Relaxed structures: Cmcm Sr3Sn2O7(100) on F-43m ZnSe(110)

2 cells of Sr3Sn2O7(100) on 3 of ZnSe(110), with [001] along [001]; the film is strained by +3.4% and −1.1% in the plane and −0.8% along its normal. The learned potential PET-MAD placed the film on the substrate, for up to three pairs of terminations. DFT then relaxed up to 6 Å on each side of the interface, with the rest of the substrate held and the rest of the film rigid, and the same atoms of each slab alone.

The interface (56 O, 30 Se, 16 Sn, 24 Sr and 30 Zn atoms), relaxed in r2SCAN+rVV10:
156
Lattice="0 5.6447 0 -11.9743 0 0 0 0 51.84" pbc="T T F"
Se -7.986 4.357 6.635
Se -3.995 4.357 6.635
Se -0.003 4.357 6.635
Zn -9.983 3.236 7.268
Zn -5.992 3.236 7.268
Zn -2 3.236 7.268
Zn -7.982 5.633 8.704
Zn -3.991 5.633 8.704
Zn 0.001 5.633 8.704
Se -9.979 1.408 8.805
Se -5.988 1.408 8.805
Se -1.996 1.408 8.805
Zn -9.977 2.833 10.804
Zn -5.986 2.833 10.804
Zn -1.994 2.833 10.804
Se -7.982 4.252 10.76
Se -3.991 4.252 10.76
Se 0 4.252 10.76
Zn -7.983 0 12.773
Zn -3.991 0 12.773
Zn 0 0 12.773
Se -9.979 1.411 12.773
Se -5.987 1.411 12.773
Se -1.996 1.411 12.773
Zn -9.979 2.822 14.769
Zn -5.987 2.822 14.769
Zn -1.996 2.822 14.769
Se -7.983 4.234 14.769
Se -3.991 4.234 14.769
Se 0 4.234 14.769
Zn -7.983 0 16.765
Zn -3.991 0 16.765
Zn 0 0 16.765
Se -9.979 1.411 16.765
Se -5.987 1.411 16.765
Se -1.996 1.411 16.765
Zn -9.979 2.822 18.761
Zn -5.987 2.822 18.761
Zn -1.996 2.822 18.761
Se -7.983 4.234 18.761
Se -3.991 4.234 18.761
Se 0 4.234 18.761
Zn -4.006 0.067 20.653
Se -6.04 1.391 20.725
Se -1.955 1.373 20.691
Se -9.971 1.444 20.788
Zn -11.912 5.602 20.83
Zn -8.036 5.586 20.844
Se -3.999 4.153 22.529
Zn -1.887 2.876 22.583
Zn -6.094 2.852 22.669
Zn -9.992 2.788 22.871
Se -11.958 4.276 22.918
Se -8.003 4.272 22.952
Zn -3.98 0.416 23.839
Se -2.095 1.583 24.599
Se -10.017 1.241 24.72
Se -5.83 1.571 24.708
Zn -0.234 0.137 25.006
Zn -7.768 0.176 25.008
O -0.847 5.498 26.924
O -7.4 5.527 26.957
O -3.445 3.26 27.084
Sr -3.604 0.078 27.174
Sr -0.902 2.942 27.219
Sr -7.113 2.952 27.196
O -9.571 3.188 27.188
Sr -9.854 5.615 27.418
O -5.205 1.329 28.652
O -11.24 1.413 28.85
O -5.62 4.133 28.858
Sn -6.851 0.099 29.027
Sn -3.895 2.962 28.977
O -11.519 4.185 29.042
Sn -0.831 0.101 29.064
O -2.204 1.636 29.084
Sn -9.847 2.944 29.116
O -8.177 1.659 29.238
O -2.477 4.523 29.367
O -8.476 4.509 29.492
O -6.391 0.184 31.047
O -4.218 2.857 31.003
Sr -6.826 2.988 31.042
Sr -0.867 2.958 31.027
Sr -9.877 0.174 31.128
Sr -3.848 0.183 31.061
O -0.478 0.221 31.073
O -10.244 2.829 31.085
O -8.329 1.553 32.758
O -2.342 1.553 32.758
O -8.331 4.375 32.754
O -2.344 4.375 32.754
Sn -6.827 0.141 33.058
Sn -0.84 0.141 33.058
Sn -9.833 2.96 33.059
Sn -3.846 2.96 33.059
O -11.323 1.55 33.316
O -5.336 1.55 33.316
O -11.324 4.372 33.307
O -5.337 4.372 33.307
Sr -9.728 0.136 34.848
Sr -3.741 0.136 34.848
Sr -6.932 2.964 34.847
Sr -0.945 2.964 34.847
O -7.184 0.132 35.069
O -1.197 0.132 35.069
O -9.475 2.97 35.069
O -3.488 2.97 35.069
O -10.181 0.137 37.217
O -4.194 0.137 37.217
O -6.481 2.965 37.216
O -0.493 2.965 37.216
Sr -6.732 0.137 37.438
Sr -0.744 0.137 37.438
Sr -9.928 2.967 37.437
Sr -3.941 2.967 37.437
O -8.333 1.555 38.969
O -2.346 1.555 38.969
O -8.328 4.377 38.975
O -2.34 4.377 38.975
Sn -9.82 0.142 39.226
Sn -3.833 0.142 39.226
Sn -6.841 2.96 39.226
Sn -0.854 2.96 39.226
O -11.326 1.549 39.529
O -5.339 1.549 39.529
O -11.321 4.371 39.53
O -5.334 4.371 39.53
O -9.39 0.147 41.228
Sr -6.829 0.139 41.217
O -3.403 0.147 41.228
Sr -0.842 0.139 41.217
Sr -9.83 2.964 41.216
O -7.27 2.952 41.227
Sr -3.843 2.964 41.216
O -1.283 2.952 41.227
O -11.322 1.553 42.915
O -5.335 1.553 42.915
O -11.325 4.374 42.903
O -5.338 4.374 42.903
Sn -9.814 0.141 43.231
Sn -3.827 0.141 43.231
Sn -6.846 2.959 43.232
Sn -0.859 2.959 43.232
O -8.328 1.548 43.501
O -2.341 1.548 43.501
O -8.331 4.371 43.481
O -2.344 4.371 43.481
Sr -6.676 0.131 44.977
Sr -0.689 0.131 44.977
Sr -9.977 2.973 44.974
Sr -3.99 2.973 44.974
O -10.208 0.121 45.21
O -4.221 0.121 45.21
O -6.45 2.973 45.211
O -0.463 2.973 45.211

The strained slab of Cmcm Sr3Sn2O7(100) alone (56 O, 16 Sn and 24 Sr atoms), relaxed in r2SCAN+rVV10:
96
Lattice="0 5.6447 0 -11.9743 0 0 0 0 32" pbc="T T F"
O -7.181 0.205 6.924
O -1.196 0.2 6.923
O -9.473 3.032 6.924
O -3.492 3.029 6.922
Sr -3.667 0.002 7.125
Sr -6.997 2.82 7.126
Sr -1.016 2.828 7.126
Sr -9.651 5.644 7.123
O -11.084 1.293 8.696
O -5.098 1.294 8.698
O -11.562 4.115 8.705
O -5.575 4.115 8.705
Sn -6.816 0.112 8.913
Sn -0.828 0.113 8.911
Sn -9.842 2.934 8.911
Sn -3.856 2.933 8.911
O -8.12 1.738 9.192
O -2.134 1.737 9.19
O -8.539 4.561 9.195
O -2.551 4.559 9.193
O -6.416 0.102 10.92
O -0.43 0.101 10.919
Sr -9.844 0.192 10.939
Sr -3.853 0.192 10.938
O -10.242 2.91 10.92
O -4.253 2.91 10.92
Sr -6.816 3.015 10.941
Sr -0.83 3.016 10.939
O -8.329 1.558 12.625
O -2.342 1.558 12.625
O -8.331 4.38 12.621
O -2.344 4.38 12.621
Sn -6.827 0.146 12.925
Sn -0.84 0.146 12.925
Sn -9.833 2.965 12.926
Sn -3.846 2.965 12.926
O -11.322 1.555 13.183
O -5.335 1.555 13.183
O -11.324 4.377 13.175
O -5.337 4.377 13.175
Sr -9.728 0.141 14.715
Sr -3.741 0.141 14.715
Sr -6.932 2.969 14.714
Sr -0.945 2.969 14.714
O -7.184 0.137 14.935
O -1.197 0.137 14.935
O -9.475 2.975 14.936
O -3.488 2.975 14.936
O -10.181 0.142 17.084
O -4.194 0.142 17.084
O -6.481 2.97 17.083
O -0.493 2.97 17.083
Sr -6.731 0.141 17.305
Sr -0.744 0.141 17.305
Sr -9.928 2.972 17.304
Sr -3.941 2.972 17.304
O -8.333 1.559 18.836
O -2.346 1.559 18.836
O -8.328 4.382 18.843
O -2.34 4.382 18.843
Sn -9.82 0.147 19.093
Sn -3.833 0.147 19.093
Sn -6.841 2.965 19.093
Sn -0.854 2.965 19.093
O -11.326 1.554 19.396
O -5.339 1.554 19.396
O -11.321 4.376 19.397
O -5.334 4.376 19.397
Sr -6.829 0.144 21.084
Sr -0.842 0.144 21.084
O -9.39 0.152 21.095
O -3.403 0.152 21.095
Sr -9.83 2.969 21.083
O -7.27 2.957 21.094
Sr -3.843 2.969 21.083
O -1.283 2.957 21.094
O -11.322 1.557 22.782
O -5.335 1.557 22.782
O -11.325 4.378 22.77
O -5.338 4.378 22.77
Sn -9.814 0.145 23.099
Sn -3.827 0.145 23.099
Sn -6.846 2.964 23.099
Sn -0.859 2.964 23.099
O -8.331 4.376 23.348
O -2.344 4.376 23.348
O -8.328 1.553 23.368
O -2.341 1.553 23.368
Sr -6.676 0.135 24.844
Sr -0.689 0.135 24.844
Sr -9.977 2.977 24.841
Sr -3.99 2.977 24.841
O -10.208 0.126 25.077
O -4.221 0.126 25.077
O -6.45 2.977 25.078
O -0.462 2.977 25.078
